Relaxed structures: Pnma CaZrO3(100) on Pm-3m PbTiO3(110)

1 cell of CaZrO3(100) on 2 of PbTiO3(110), with [001] along [1-10]; the film is strained by −0.3% and −1.7% in the plane and +0.7% along its normal. The learned potential PET-MAD placed the film on the substrate, for up to three pairs of terminations. DFT then relaxed up to 6 Å on each side of the interface, with the rest of the substrate held and the rest of the film rigid, and the same atoms of each slab alone.

The interface (14 Ca, 84 O, 14 Pb, 14 Ti and 14 Zr atoms), relaxed in r2SCAN+rVV10:
140
Lattice="0 5.5573 0 -7.8592 0 0 0 0 53.76" pbc="T T F"
O -5.882 3.833 7.313
O -1.952 3.833 7.313
Pb -7.841 4.952 7.771
Pb -3.912 4.952 7.771
O -7.85 2.857 8.768
O -3.921 2.857 8.768
Ti -5.879 2.837 8.947
Ti -1.95 2.837 8.947
O -5.886 1.226 9.923
O -1.956 1.226 9.923
O -5.897 4.083 10.219
O -1.967 4.083 10.219
Ti -5.807 0.149 11.423
Ti -1.877 0.149 11.423
Pb -7.815 3.034 11.639
Pb -3.885 3.034 11.639
O -3.938 5.512 11.562
O -0.008 5.512 11.562
O -5.894 1.389 12.881
O -1.965 1.389 12.881
O -5.894 4.168 12.881
O -1.965 4.168 12.881
Pb -3.93 0 14.271
Pb 0 0 14.271
Ti -5.894 2.779 14.271
O -3.93 2.779 14.271
Ti -1.965 2.779 14.271
O 0 2.779 14.271
O -5.894 1.389 15.66
O -1.965 1.389 15.66
O -5.894 4.168 15.66
O -1.965 4.168 15.66
Ti -5.894 0 17.049
O -3.93 0 17.049
Ti -1.965 0 17.049
O 0 0 17.049
Pb -3.93 2.779 17.049
Pb 0 2.779 17.049
O -5.894 1.389 18.439
O -1.965 1.389 18.439
O -5.894 4.168 18.439
O -1.965 4.168 18.439
Pb -3.93 0 19.828
Pb 0 0 19.828
Ti -5.894 2.779 19.828
O -3.93 2.779 19.828
Ti -1.965 2.779 19.828
O 0 2.779 19.828
O -5.892 4.249 21.164
O -2.025 4.247 21.169
O -5.951 1.465 21.262
O -1.975 1.466 21.266
O -3.959 0.133 22.603
Pb -7.74 2.647 22.639
Pb -3.795 2.658 22.602
Ti -5.844 5.492 22.598
Ti -1.895 5.491 22.607
O -0.024 5.534 22.596
O -5.869 4.155 23.944
O -2.099 4.167 23.945
O -6.069 1.37 24.062
O -1.898 1.39 24.069
Pb -3.864 5.481 25.223
O -3.977 2.534 25.43
Ti -5.834 2.742 25.444
O -0.031 3.037 25.412
Pb -7.749 5.482 25.353
Ti -1.863 2.754 25.452
O -2.327 4.245 26.637
O -5.596 4.281 26.616
O -6.156 1.643 26.992
O -1.741 1.643 27.007
Ca -3.912 2.803 27.888
O -0.003 4.958 28.092
Zr -5.894 5.512 28.27
Zr -1.958 5.507 28.262
Ca -7.848 2.685 28.398
O -3.932 0.569 28.471
O -5.403 3.856 29.407
O -2.458 3.864 29.421
O -6.36 1.087 29.95
O -1.509 1.081 29.953
O -7.857 3.383 30.822
Ca -3.921 5.45 30.826
Zr -5.897 2.758 31.116
Zr -1.956 2.756 31.115
Ca 0 0.05 31.425
O -3.928 2.127 31.375
O -5.441 4.439 32.28
O -2.412 4.436 32.285
O -6.345 1.659 32.852
O -1.51 1.66 32.854
Ca -3.922 2.826 33.7
O -7.855 4.911 33.763
Zr -5.892 5.533 34.015
Zr -1.963 5.534 34.016
O -3.929 0.599 34.27
Ca 0 2.683 34.331
O -5.438 3.849 35.178
O -2.413 3.85 35.178
O -6.345 1.071 35.754
O -1.51 1.071 35.755
Ca -3.93 5.461 36.603
O -7.858 3.378 36.667
Zr -5.891 2.754 36.917
Zr -1.962 2.754 36.918
Ca -7.853 0.049 37.233
O -3.925 2.131 37.17
O -5.439 4.437 38.08
O -2.418 4.438 38.08
O -6.345 1.659 38.656
O -1.51 1.66 38.658
Ca -3.922 2.826 39.504
O -7.855 4.911 39.567
Zr -5.892 5.533 39.819
Zr -1.963 5.534 39.82
O -3.929 0.599 40.073
Ca 0 2.683 40.135
O -5.438 3.849 40.982
O -2.413 3.85 40.982
O -6.363 1.088 41.54
O -1.495 1.087 41.542
Ca -3.927 5.451 42.341
O -7.857 3.385 42.54
Zr -5.89 2.713 42.739
Zr -1.964 2.712 42.741
O -3.927 2.129 43.003
Ca -7.856 0.085 43.064
O -5.47 4.518 43.789
O -2.385 4.518 43.789
O -6.311 1.654 44.452
O -1.544 1.655 44.455
Ca -3.928 2.675 45.472
O -7.857 5.22 45.548
Zr -5.787 5.355 45.556
Zr -2.068 5.355 45.556
Ca -7.857 2.854 45.799
O -3.926 0.535 46.032
O -5.756 3.643 46.461
O -2.1 3.644 46.462

The strained slab of Pnma CaZrO3(100) alone (14 Ca, 42 O and 14 Zr atoms), relaxed in r2SCAN+rVV10:
70
Lattice="0 5.5573 0 -7.8592 0 0 0 0 33.6" pbc="T T F"
O -6.03 1.853 7.25
O -1.812 1.855 7.255
O -7.853 4.959 7.677
Ca -3.923 2.651 7.896
O -3.923 0.267 8.136
Zr -5.995 0.144 8.153
Zr -1.85 0.144 8.155
Ca -7.848 2.82 8.263
O -5.471 3.847 9.26
O -2.379 3.848 9.263
O -6.319 0.989 9.917
O -1.532 0.986 9.922
Ca -3.921 5.405 10.639
O -7.854 3.371 10.728
Zr -5.889 2.786 10.979
Zr -1.958 2.786 10.977
O -3.924 2.11 11.168
Ca -7.853 0.051 11.38
O -5.418 4.417 12.168
O -2.43 4.415 12.171
O -6.342 1.652 12.735
O -1.508 1.653 12.737
Ca -3.919 2.819 13.583
O -7.853 4.903 13.646
Zr -5.889 5.525 13.898
Zr -1.96 5.527 13.899
O -3.926 0.592 14.153
Ca -7.856 2.675 14.214
O -5.436 3.841 15.061
O -2.41 3.842 15.061
O -6.342 1.064 15.637
O -1.507 1.063 15.637
O -7.855 3.37 16.55
Ca -3.928 5.453 16.486
Zr -5.888 2.747 16.799
Zr -1.959 2.747 16.801
Ca -7.85 0.042 17.116
O -3.922 2.124 17.053
O -5.436 4.43 17.963
O -2.415 4.431 17.963
O -6.342 1.652 18.539
O -1.508 1.653 18.541
Ca -3.919 2.819 19.387
O -7.853 4.903 19.449
Zr -5.889 5.525 19.701
Zr -1.96 5.527 19.703
O -3.926 0.592 19.956
Ca -7.856 2.675 20.018
O -5.436 3.841 20.865
O -2.41 3.842 20.864
O -6.36 1.081 21.423
O -1.492 1.08 21.424
Ca -3.925 5.444 22.224
O -7.854 3.378 22.423
Zr -5.887 2.705 22.622
Zr -1.961 2.705 22.624
Ca -7.853 0.078 22.947
O -3.924 2.122 22.886
O -5.468 4.51 23.672
O -2.382 4.511 23.672
O -6.308 1.647 24.335
O -1.542 1.647 24.338
Ca -3.925 2.667 25.355
O -7.854 5.212 25.431
Zr -5.785 5.348 25.439
Zr -2.065 5.348 25.439
Ca -7.854 2.846 25.681
O -3.924 0.528 25.915
O -5.753 3.636 26.344
O -2.097 3.637 26.345
